Relaxed surfaces of Te3SGa4 (R3m)

Miller indices refer to the conventional cell with roughly a = 8.0 Å, c = 24.9 Å. A slab's termination, or an adsorbate's site, needn't be the most stable one. Unless it was free, the lattice is the bulk crystal's, which may come from another functional.

A (0001) slab (16 Ga, 4 S and 12 Te atoms), relaxed in r2SCAN+rVV10 with the first 16 atoms held:
32
Lattice="7.9042 0 0 -3.9521 6.8453 0 0 0 27.5999" pbc="T T F"
Ga 1.868 1.079 10.847
Ga 6.036 1.079 10.847
Ga 0 4.564 10.794
Ga 3.952 4.688 10.847
S 0 0 11.852
Te -1.967 3.428 12.107
Te 1.967 3.428 12.107
Te 0 6.835 12.107
Te 1.961 1.132 15.492
Te 5.944 1.132 15.492
Te 3.952 4.581 15.492
S 0 4.564 15.767
Ga 3.952 2.282 16.748
Ga 0 2.408 16.774
Ga -1.867 5.641 16.774
Ga 1.867 5.641 16.774
Te 3.952 0.008 7.126
Te 1.983 3.418 7.126
Te 5.921 3.418 7.126
S 0 0 7.418
Ga 1.872 1.081 8.41
Ga 6.033 1.081 8.41
Ga 0 4.564 8.391
Ga 3.952 4.684 8.41
Ga 3.952 2.282 19.163
Ga 0 2.404 19.207
Ga -1.87 5.643 19.207
Ga 1.87 5.643 19.207
S 0 4.564 20.201
Te 1.981 1.144 20.471
Te 5.924 1.144 20.471
Te 3.952 4.558 20.471

A (11-20) slab (24 Ga, 6 S and 18 Te atoms), relaxed in r2SCAN+rVV10:
48
Lattice="9.5266 0 0 2.9685 12.0176 0 0 0 26.1474" pbc="T T F"
Te 7.807 3.134 6.839
Te 2.84 5.665 6.968
Ga 8.115 5.345 7.892
Ga 10.249 6.515 7.918
Ga 9.57 2.641 8.801
Ga 2.212 3.816 8.82
Te 0.093 0.042 8.946
Te 4.363 2.379 8.993
S 6.348 6.059 9.26
S 10.563 8.386 9.294
Ga 6.512 8.266 9.736
Ga 8.624 9.458 9.758
Te 7.992 3.022 11.014
Te 2.704 5.34 11.031
Te 4.483 9.138 11.049
Ga 3.664 1.07 11.105
Ga 7.895 5.633 11.117
Ga 10.068 6.816 11.124
Te 8.981 11.605 11.101
Ga 4.496 11.913 11.102
S 0.197 0.17 13.074
S 4.157 2.325 13.074
Ga 9.629 2.524 13.074
Ga 2.239 3.682 13.074
Te 6.163 6.04 13.074
Te 10.59 8.52 13.074
Ga 6.184 8.688 13.074
Ga 8.328 9.912 13.074
Ga 3.664 1.07 15.043
Ga 7.895 5.633 15.03
Ga 10.068 6.816 15.024
Te 8.981 11.605 15.047
Ga 4.496 11.913 15.046
Te 7.992 3.022 15.133
Te 2.704 5.34 15.116
Te 4.483 9.138 15.098
Ga 6.512 8.266 16.412
Ga 8.624 9.458 16.389
S 6.348 6.059 16.887
S 10.563 8.386 16.853
Te 0.093 0.042 17.202
Te 4.363 2.379 17.154
Ga 9.57 2.641 17.347
Ga 2.212 3.816 17.328
Ga 10.249 6.515 18.23
Ga 8.115 5.345 18.256
Te 2.84 5.665 19.18
Te 7.807 3.134 19.309

A (01-15) slab (24 Ga, 6 S and 18 Te atoms), relaxed in r2SCAN+rVV10 with the first 20 atoms held:
48
Lattice="7.9042 0 0 3.9521 14.1454 0 0 0 26.3596" pbc="T T F"
Te 1.967 5.727 11.136
Te 5.937 5.727 11.136
Te 5.913 11.398 11.177
Te 9.896 11.398 11.177
Ga 1.868 3.087 11.508
Ga 6.036 3.087 11.508
Ga 7.904 13.067 11.51
Ga 3.952 13.185 11.456
S 7.904 2.811 12.956
Te 3.952 2.954 13.169
Te 3.952 8.659 13.184
Ga 7.904 0.478 13.421
S 7.904 8.806 13.416
Ga 3.952 0.346 13.452
Ga 6.038 10.271 13.592
Ga 9.771 10.271 13.592
Te 1.985 0.206 15.183
Te 5.919 0.206 15.183
Te 1.961 5.877 15.224
Te 5.944 5.877 15.224
Te 1.993 2.664 6.99
Te 5.911 2.664 6.99
Ga 2.388 6.78 7.062
Ga 5.517 6.78 7.062
Ga 3.952 4.48 7.457
Ga 7.904 4.052 7.849
Te 7.904 8.083 7.999
S 3.952 7.989 8.528
Te 3.952 0.009 9.109
S 7.904 0.161 9.343
Ga 7.904 5.895 9.414
Ga 1.862 1.611 9.534
Ga 6.042 1.611 9.534
Ga 3.952 5.888 9.474
Ga 7.904 7.62 15.414
Ga 3.952 7.529 15.512
Ga 6.027 11.674 15.593
Ga 9.782 11.674 15.593
S 7.904 11.368 17.01
Te 3.952 11.501 17.276
Ga 7.904 8.999 17.388
Ga 3.952 8.868 17.503
Ga 2.031 5.7 17.956
Ga 5.873 5.7 17.956
S 3.952 4.704 18.561
Te 7.904 4.308 18.757
Te 5.975 8.219 19.013
Te 9.833 8.219 19.013

A (01-18) slab (32 Ga, 8 S and 24 Te atoms), relaxed in r2SCAN+rVV10 with the first 32 atoms held:
64
Lattice="7.9042 0 0 0 20.0784 0 0 0 28.7689" pbc="T T F"
Te 1.961 16.973 11.418
Te 5.944 16.973 11.418
Ga 3.952 18.541 12.08
Ga 0 18.667 12.052
Te 0 13.885 12.832
Ga 1.868 2.543 12.919
Ga 6.036 2.543 12.919
Te 1.967 5.204 13.086
Te 5.937 5.204 13.086
S 3.952 13.983 13.089
Ga 2.086 15.383 13.556
Ga 5.819 15.383 13.556
S 0 1.981 14.281
Te 1.992 10.749 14.269
Te 5.913 10.749 14.269
Ga 3.952 19.544 14.27
Ga 0 19.679 14.266
Te 3.952 2.077 14.518
Ga 0 12.318 14.931
Ga 3.952 12.444 14.903
Te 3.952 7.662 15.683
Ga 2.084 16.398 15.77
Ga 5.82 16.398 15.77
S 0 7.76 15.94
Te 1.985 19.059 15.937
Te 5.919 19.059 15.937
Ga 1.867 9.159 16.407
Ga 6.038 9.159 16.407
Ga 0 13.321 17.121
Ga 3.952 13.456 17.117
S 3.952 15.836 17.132
Te 0 15.932 17.369
Te 0 6.249 6.828
S 3.952 6.073 7.217
Ga 2.162 7.521 7.768
Ga 5.742 7.521 7.768
Te 1.911 3.137 8.572
Te 5.993 3.137 8.572
Ga 0 4.906 9.149
Ga 3.952 4.719 9.156
Te 3.952 0.043 9.971
S 0 0.121 10.242
Ga 2.036 7.748 10.177
Ga 5.868 7.748 10.177
Ga 1.852 1.528 10.706
Ga 6.052 1.528 10.706
Ga 3.952 5.68 11.416
Ga 0 5.866 11.42
S 3.952 8.085 11.492
Te 0 8.635 11.624
Te 1.889 4.358 17.187
Te 6.015 4.358 17.187
Ga 3.952 5.77 17.531
Ga 0 6.075 17.601
Ga 1.875 10.151 18.611
Ga 6.03 10.151 18.611
Te 1.977 12.815 18.787
Te 5.927 12.815 18.787
Ga 0 7.137 19.869
S 0 9.532 19.883
Ga 3.952 6.863 20.041
Te 3.952 9.505 20.123
Te 1.89 6.1 21.269
Te 6.014 6.1 21.269

A (01-18) slab (32 Ga, 8 S and 24 Te atoms), relaxed in r2SCAN+rVV10 with the first 32 atoms held:
64
Lattice="7.9042 0 0 0 20.0784 0 0 0 28.7689" pbc="T T F"
Te 1.961 16.973 11.418
Te 5.944 16.973 11.418
Ga 3.952 18.541 12.08
Ga 0 18.667 12.052
Te 0 13.885 12.832
Ga 1.868 2.543 12.919
Ga 6.036 2.543 12.919
Te 1.967 5.204 13.086
Te 5.937 5.204 13.086
S 3.952 13.983 13.089
Ga 2.086 15.383 13.556
Ga 5.819 15.383 13.556
S 0 1.981 14.281
Te 1.992 10.749 14.269
Te 5.913 10.749 14.269
Ga 3.952 19.544 14.27
Ga 0 19.679 14.266
Te 3.952 2.077 14.518
Ga 0 12.318 14.931
Ga 3.952 12.444 14.903
Te 3.952 7.662 15.683
Ga 2.084 16.398 15.77
Ga 5.82 16.398 15.77
S 0 7.76 15.94
Te 1.985 19.059 15.937
Te 5.919 19.059 15.937
Ga 1.867 9.159 16.407
Ga 6.038 9.159 16.407
Ga 0 13.321 17.121
Ga 3.952 13.456 17.117
S 3.952 15.836 17.132
Te 0 15.932 17.369
Te 0 6.238 6.828
S 3.952 6.079 7.215
Ga 2.158 7.524 7.756
Ga 5.746 7.524 7.756
Te 1.915 3.133 8.574
Te 5.989 3.133 8.574
Ga 0 4.898 9.15
Ga 3.952 4.727 9.155
Te 3.952 0.041 9.971
S 0 0.119 10.241
Ga 2.037 7.742 10.165
Ga 5.868 7.742 10.165
Ga 1.852 1.527 10.708
Ga 6.052 1.527 10.708
Ga 3.952 5.686 11.414
Ga 0 5.863 11.418
S 3.952 8.093 11.482
Te 0 8.634 11.613
Ga 3.952 5.543 17.173
Te 1.803 4.34 17.387
Te 6.101 4.34 17.387
Ga 0 6.224 17.745
Ga 1.846 10.163 18.623
Ga 6.059 10.163 18.623
Te 1.977 12.833 18.782
Te 5.927 12.833 18.782
Ga 0 7.258 19.947
S 0 9.658 19.977
Te 3.952 9.736 20.216
Ga 3.952 7.23 20.827
Te 1.813 6.208 21.522
Te 6.091 6.208 21.522
